Relaxed structures: Pnma LaAsTe(100) on R3m InSe(0001)

2 cells of LaAsTe(100) on 6 of InSe(0001), with [010] along [1-210]; the film is strained by +0.9% and −3.9% in the plane and +1.3% along its normal. The learned potential PET-MAD placed the film on the substrate, for up to three pairs of terminations. DFT then relaxed up to 6 Å on each side of the interface, with the rest of the substrate held and the rest of the film rigid, and the same atoms of each slab alone.

The interface (24 As, 36 In, 24 La, 36 Se and 24 Te atoms), relaxed in r2SCAN+rVV10:
144
Lattice="4.022 0 0 0 20.8989 0 0 0 61.44" pbc="T T F"
Se 0.005 0.006 6.571
Se 2.016 3.489 6.571
Se 0.005 6.972 6.571
Se 2.016 10.455 6.571
Se 0.005 13.938 6.571
Se 2.016 17.422 6.571
In 0.005 2.328 7.844
In 2.016 5.812 7.844
In 0.005 9.295 7.844
In 2.016 12.778 7.844
In 0.005 16.261 7.844
In 2.016 19.744 7.844
In 0 2.322 10.639
In 2.011 5.805 10.639
In 0 9.288 10.639
In 2.011 12.772 10.639
In 0 16.255 10.639
In 2.011 19.738 10.639
Se 0 0 11.91
Se 2.011 3.483 11.91
Se 0 6.966 11.91
Se 2.011 10.45 11.91
Se 0 13.933 11.91
Se 2.011 17.416 11.91
Se 0 2.322 15.014
Se 2.011 5.805 15.014
Se 0 9.288 15.014
Se 2.011 12.772 15.014
Se 0 16.255 15.014
Se 2.011 19.738 15.014
In 2.011 1.161 16.284
In 0 4.644 16.284
In 2.011 8.127 16.284
In 0 11.611 16.284
In 2.011 15.094 16.284
In 0 18.577 16.284
In 2.011 1.161 19.072
In 0 4.644 19.072
In 2.011 8.127 19.072
In 0 11.611 19.072
In 2.011 15.094 19.072
In 0 18.577 19.072
Se 0 2.322 20.342
Se 2.011 5.805 20.342
Se 0 9.288 20.342
Se 2.011 12.772 20.342
Se 0 16.255 20.342
Se 2.011 19.738 20.342
Se 2.011 1.161 23.446
Se 0 4.644 23.446
Se 2.011 8.127 23.446
Se 0 11.611 23.446
Se 2.011 15.094 23.446
Se 0 18.577 23.446
In 0 0 24.637
In 0.001 6.952 24.744
In 2.011 10.438 24.653
In 0 13.942 24.725
In 2.011 17.404 24.717
In 2.011 3.527 24.762
In 2.007 10.444 27.397
In 4.015 20.772 27.379
In 4.015 6.851 27.533
In 4.018 14.042 27.525
In 2.01 17.278 27.506
In 2.011 3.493 27.591
Se 4.018 11.623 28.654
Se 2.003 0.963 28.768
Se 2.003 8.23 28.844
Se 4.02 18.508 28.752
Se 0.001 4.61 28.913
Se 2.007 15.055 28.91
La 3.99 9.701 31.229
La 3.991 20.573 31.231
Te 1.98 11.861 32.284
As 1.979 18.338 32.391
Te 1.978 1.687 32.471
As 1.976 7.724 32.59
As 3.99 19.151 33.82
As 3.99 8.626 33.983
Te 3.989 15.002 33.971
Te 3.988 4.536 34.065
La 3.989 11.919 34.899
La 3.988 1.45 35.007
La 1.978 17.022 35.329
La 1.978 6.544 35.424
As 1.975 3.474 36.406
Te 1.978 9.827 36.362
As 1.976 13.924 36.39
Te 1.977 20.23 36.389
As 3.989 2.651 37.851
Te 3.989 6.661 37.889
As 3.989 13.1 37.851
Te 3.989 17.111 37.889
La 3.989 9.848 38.917
La 3.989 20.297 38.917
La 1.976 4.628 39.369
La 1.976 15.078 39.369
Te 1.98 1.433 40.395
As 1.979 7.875 40.438
Te 1.98 11.882 40.395
As 1.979 18.324 40.438
Te 3.99 4.67 41.887
As 3.992 8.681 41.855
Te 3.99 15.12 41.887
As 3.992 19.131 41.855
La 3.991 1.483 42.917
La 3.991 11.932 42.917
La 1.98 6.703 43.367
La 1.98 17.153 43.367
As 1.98 3.456 44.433
Te 1.979 9.898 44.395
As 1.98 13.906 44.433
Te 1.979 20.347 44.395
As 3.989 2.651 45.85
Te 3.989 6.661 45.888
As 3.989 13.1 45.85
Te 3.989 17.111 45.888
La 3.989 9.848 46.916
La 3.989 20.297 46.916
La 1.976 4.628 47.368
La 1.976 15.078 47.368
Te 1.98 1.433 48.394
As 1.979 7.875 48.437
Te 1.98 11.882 48.394
As 1.979 18.324 48.437
As 3.987 8.728 49.828
As 3.987 19.177 49.828
Te 3.99 4.676 49.925
Te 3.99 15.126 49.925
La 3.995 1.365 50.915
La 3.995 11.814 50.915
La 1.977 6.809 51.32
La 1.977 17.259 51.32
As 1.978 3.477 52.341
Te 1.984 9.866 52.342
As 1.978 13.926 52.341
Te 1.984 20.316 52.342
As 3.989 2.701 53.795
As 3.989 13.15 53.795
Te 3.986 6.879 54.028
Te 3.986 17.328 54.028
La 1.975 4.718 54.868
La 1.975 15.168 54.868

The strained slab of Pnma LaAsTe(100) alone (24 As, 24 La and 24 Te atoms), relaxed in r2SCAN+rVV10:
72
Lattice="4.022 0 0 0 20.8989 0 0 0 38.4" pbc="T T F"
La 3.978 9.857 7.454
La 3.978 20.306 7.454
Te 1.968 1.562 8.34
Te 1.968 12.012 8.34
As 1.968 7.816 8.566
As 1.968 18.265 8.566
Te 3.979 4.554 9.991
Te 3.979 15.004 9.991
As 3.979 8.625 10.06
As 3.979 19.074 10.06
La 3.979 1.522 11.011
La 3.979 11.972 11.011
La 1.968 6.458 11.443
La 1.968 16.908 11.443
Te 1.968 9.777 12.359
Te 1.968 20.226 12.359
As 1.967 3.435 12.48
As 1.967 13.885 12.48
As 3.979 2.587 13.911
Te 3.979 6.597 13.949
As 3.979 13.036 13.911
Te 3.979 17.047 13.949
La 3.979 9.784 14.976
La 3.979 20.233 14.976
La 1.966 4.564 15.429
La 1.966 15.014 15.429
Te 1.97 1.369 16.455
As 1.969 7.811 16.497
Te 1.97 11.818 16.455
As 1.969 18.26 16.497
Te 3.98 4.606 17.947
As 3.982 8.617 17.914
Te 3.98 15.056 17.947
As 3.982 19.067 17.914
La 3.981 1.419 18.977
La 3.981 11.868 18.977
La 1.97 6.639 19.426
La 1.97 17.089 19.426
As 1.97 3.392 20.492
Te 1.969 9.834 20.454
As 1.97 13.842 20.492
Te 1.969 20.283 20.454
As 3.979 2.587 21.91
Te 3.979 6.597 21.948
As 3.979 13.036 21.91
Te 3.979 17.047 21.948
La 3.979 9.784 22.975
La 3.979 20.233 22.975
La 1.966 4.564 23.428
La 1.966 15.014 23.428
Te 1.97 1.369 24.454
As 1.969 7.811 24.496
Te 1.97 11.818 24.454
As 1.969 18.26 24.496
As 3.977 8.664 25.888
As 3.977 19.114 25.888
Te 3.98 4.612 25.984
Te 3.98 15.062 25.984
La 3.986 1.301 26.974
La 3.986 11.75 26.974
La 1.967 6.745 27.38
La 1.967 17.195 27.38
As 1.968 3.413 28.4
Te 1.974 9.802 28.401
As 1.968 13.863 28.4
Te 1.974 20.252 28.401
As 3.979 2.637 29.854
As 3.979 13.086 29.854
Te 3.976 6.815 30.087
Te 3.976 17.265 30.087
La 1.965 4.654 30.927
La 1.965 15.104 30.927
